Relaxed crystal structures

SrHf(BO3)2 (R-3c), relaxed in r2SCAN:
{"group": "R-3c", "cell": {"a": 5.017, "c": 33.524}, "sites": [["Sr", "6a", 0, 0, 0.25], ["Hf", "6b", 0, 0, 0], ["B", "12c", 0, 0, 0.1306], ["O", "36f", 0.2419, -0.0553, 0.1299]]}

SrHf(BO3)2 (P21/m), relaxed in r2SCAN:
{"group": "P2_1/m", "cell": {"a": 7.544, "b": 5.123, "c": 6.116, "beta": 107}, "sites": [["Sr", "2e", 0.136, 0.25, 0.2732], ["Hf", "2e", 0.6253, 0.25, 0.195], ["B", "2e", 0.1025, 0.25, 0.7519], ["B", "2e", 0.6034, 0.25, 0.7356], ["O", "2e", 0.9684, 0.25, 0.8542], ["O", "4f", 0.1722, 0.4795, 0.6878], ["O", "2e", 0.5956, 0.25, 0.5157], ["O", "4f", 0.6037, 0.4732, 0.8662]]}

SrHf(BO3)2 (P-31c), relaxed in r2SCAN:
{"group": "P-31c", "cell": {"a": 5.028, "c": 11.136}, "sites": [["Sr", "2c", "1/3", "2/3", 0.25], ["Hf", "2b", 0, 0, 0], ["B", "4f", "2/3", "1/3", 0.1073], ["O", "12i", 0.9081, 0.2783, 0.1101]]}
